Relaxed structures from a DFT study of Ca on Cu's site in Cu (Fm-3m)

They can include metastable forms and reference structures, such as a clean host or a free molecule. Learned potentials proposed many of the starting structures, and made any amorphous part.

A periodic cell (CaCu215), relaxed in r2SCAN:
216
Lattice="0 10.7276 10.7276 10.7276 0 10.7276 10.7276 10.7276 0" pbc="T T T"
Ca 0 0 0
Cu 1.888 1.888 0
Cu 3.617 3.617 0
Cu 5.364 5.364 0
Cu 7.111 7.111 0
Cu 8.839 8.839 0
Cu 3.6 1.804 1.804
Cu 1.804 3.6 1.804
Cu 5.372 3.58 1.793
Cu 3.58 5.372 1.793
Cu 7.148 5.356 1.793
Cu 5.356 7.148 1.793
Cu 8.923 7.128 1.804
Cu 7.128 8.923 1.804
Cu 1.888 0 1.888
Cu 0 1.888 1.888
Cu 10.728 8.839 1.888
Cu 8.839 10.728 1.888
Cu 3.617 0 3.617
Cu 1.804 1.804 3.6
Cu 5.372 1.793 3.58
Cu 0 3.617 3.617
Cu 3.584 3.584 3.584
Cu 7.152 3.575 3.575
Cu 1.793 5.372 3.58
Cu 5.364 5.364 3.579
Cu 8.935 5.356 3.58
Cu 7.143 7.143 3.584
Cu 10.728 7.111 3.617
Cu 3.575 7.152 3.575
Cu 5.356 8.935 3.58
Cu 8.923 8.923 3.6
Cu 7.111 10.728 3.617
Cu 10.728 10.728 3.551
Cu 5.364 0 5.364
Cu 3.58 1.793 5.372
Cu 7.148 1.793 5.356
Cu 1.793 3.58 5.372
Cu 5.364 3.579 5.364
Cu 8.935 3.58 5.356
Cu 0 5.364 5.364
Cu 3.579 5.364 5.364
Cu 7.148 5.364 5.364
Cu 10.728 5.364 5.364
Cu 1.793 7.148 5.356
Cu 5.364 7.148 5.364
Cu 8.935 7.148 5.372
Cu 12.521 7.148 5.372
Cu 3.58 8.935 5.356
Cu 7.148 8.935 5.372
Cu 10.728 8.941 5.362
Cu 14.307 8.935 5.372
Cu 5.364 10.728 5.364
Cu 8.941 10.728 5.362
Cu 12.514 10.728 5.362
Cu 7.148 12.521 5.372
Cu 10.728 12.514 5.362
Cu 8.935 14.307 5.372
Cu 7.111 0 7.111
Cu 5.356 1.793 7.148
Cu 8.923 1.804 7.128
Cu 7.143 3.584 7.143
Cu 10.728 3.617 7.111
Cu 1.793 5.356 7.148
Cu 5.364 5.364 7.148
Cu 8.935 5.372 7.148
Cu 12.521 5.372 7.148
Cu 0 7.111 7.111
Cu 3.584 7.143 7.143
Cu 1.804 8.923 7.128
Cu 5.372 8.935 7.148
Cu 16.084 8.935 7.148
Cu 3.617 10.728 7.111
Cu 10.728 10.728 7.15
Cu 5.372 12.521 7.148
Cu 8.935 16.084 7.148
Cu 3.575 3.575 7.152
Cu 7.152 7.152 7.152
Cu 10.728 7.153 7.153
Cu 14.303 7.152 7.152
Cu 8.941 8.941 7.153
Cu 12.514 8.941 7.153
Cu 7.153 10.728 7.153
Cu 14.302 10.728 7.153
Cu 8.941 12.514 7.153
Cu 12.514 12.514 7.153
Cu 7.152 14.303 7.152
Cu 10.728 14.302 7.153
Cu 8.839 0 8.839
Cu 10.728 1.888 8.839
Cu 0 8.839 8.839
Cu 1.888 10.728 8.839
Cu 7.128 1.804 8.923
Cu 5.356 3.58 8.935
Cu 8.923 3.6 8.923
Cu 3.58 5.356 8.935
Cu 7.148 5.372 8.935
Cu 10.728 5.362 8.941
Cu 14.307 5.372 8.935
Cu 1.804 7.128 8.923
Cu 5.372 7.148 8.935
Cu 16.084 7.148 8.935
Cu 8.941 7.153 8.941
Cu 12.514 7.153 8.941
Cu 3.6 8.923 8.923
Cu 7.153 8.941 8.941
Cu 10.728 8.94 8.94
Cu 14.302 8.941 8.941
Cu 5.362 10.728 8.941
Cu 8.94 10.728 8.94
Cu 12.515 10.728 8.94
Cu 16.093 10.728 8.941
Cu 7.153 12.514 8.941
Cu 10.728 12.515 8.94
Cu 14.302 12.514 8.941
Cu 5.372 14.307 8.935
Cu 8.941 14.302 8.941
Cu 12.514 14.302 8.941
Cu 7.148 16.084 8.935
Cu 10.728 16.093 8.941
Cu 8.839 1.888 10.728
Cu 7.111 3.617 10.728
Cu 10.728 3.551 10.728
Cu 5.364 5.364 10.728
Cu 8.941 5.362 10.728
Cu 12.514 5.362 10.728
Cu 3.617 7.111 10.728
Cu 10.728 7.15 10.728
Cu 7.153 7.153 10.728
Cu 14.302 7.153 10.728
Cu 1.888 8.839 10.728
Cu 5.362 8.941 10.728
Cu 8.94 8.94 10.728
Cu 12.515 8.94 10.728
Cu 16.093 8.941 10.728
Cu 3.551 10.728 10.728
Cu 7.15 10.728 10.728
Cu 10.728 10.728 10.728
Cu 14.306 10.728 10.728
Cu 17.904 10.728 10.728
Cu 5.362 12.514 10.728
Cu 8.94 12.515 10.728
Cu 12.515 12.515 10.728
Cu 16.093 12.514 10.728
Cu 7.153 14.302 10.728
Cu 10.728 14.306 10.728
Cu 14.302 14.302 10.728
Cu 8.941 16.093 10.728
Cu 12.514 16.093 10.728
Cu 10.728 17.904 10.728
Cu 7.148 5.372 12.521
Cu 10.728 5.362 12.514
Cu 5.372 7.148 12.521
Cu 8.941 7.153 12.514
Cu 12.514 7.153 12.514
Cu 7.153 8.941 12.514
Cu 10.728 8.94 12.515
Cu 14.302 8.941 12.514
Cu 5.362 10.728 12.514
Cu 8.94 10.728 12.515
Cu 12.515 10.728 12.515
Cu 16.093 10.728 12.514
Cu 7.153 12.514 12.514
Cu 10.728 12.515 12.515
Cu 14.302 12.514 12.514
Cu 17.856 12.532 12.532
Cu 8.941 14.302 12.514
Cu 12.514 14.302 12.514
Cu 16.084 14.307 12.521
Cu 19.651 14.327 12.532
Cu 10.728 16.093 12.514
Cu 14.307 16.084 12.521
Cu 12.532 17.856 12.532
Cu 14.327 19.651 12.532
Cu 8.935 5.372 14.307
Cu 7.152 7.152 14.303
Cu 10.728 7.153 14.302
Cu 5.372 8.935 14.307
Cu 8.941 8.941 14.302
Cu 12.514 8.941 14.302
Cu 7.153 10.728 14.302
Cu 10.728 10.728 14.306
Cu 14.302 10.728 14.302
Cu 8.941 12.514 14.302
Cu 12.514 12.514 14.302
Cu 16.084 12.521 14.307
Cu 19.651 12.532 14.327
Cu 10.728 14.302 14.302
Cu 14.303 14.303 14.303
Cu 17.871 14.312 14.312
Cu 12.521 16.084 14.307
Cu 16.091 16.091 14.307
Cu 14.312 17.871 14.312
Cu 12.532 19.651 14.327
Cu 8.935 7.148 16.084
Cu 7.148 8.935 16.084
Cu 10.728 8.941 16.093
Cu 8.941 10.728 16.093
Cu 12.514 10.728 16.093
Cu 10.728 12.514 16.093
Cu 14.307 12.521 16.084
Cu 12.521 14.307 16.084
Cu 16.091 14.307 16.091
Cu 14.307 16.091 16.091
Cu 17.876 16.091 16.091
Cu 16.091 17.876 16.091
Cu 10.728 10.728 17.904
Cu 12.532 12.532 17.856
Cu 14.312 14.312 17.871
Cu 16.091 16.091 17.876
Cu 17.871 17.871 17.871
Cu 19.651 19.651 17.856
Cu 14.327 12.532 19.651
Cu 12.532 14.327 19.651
Cu 19.651 17.856 19.651
Cu 17.856 19.651 19.651
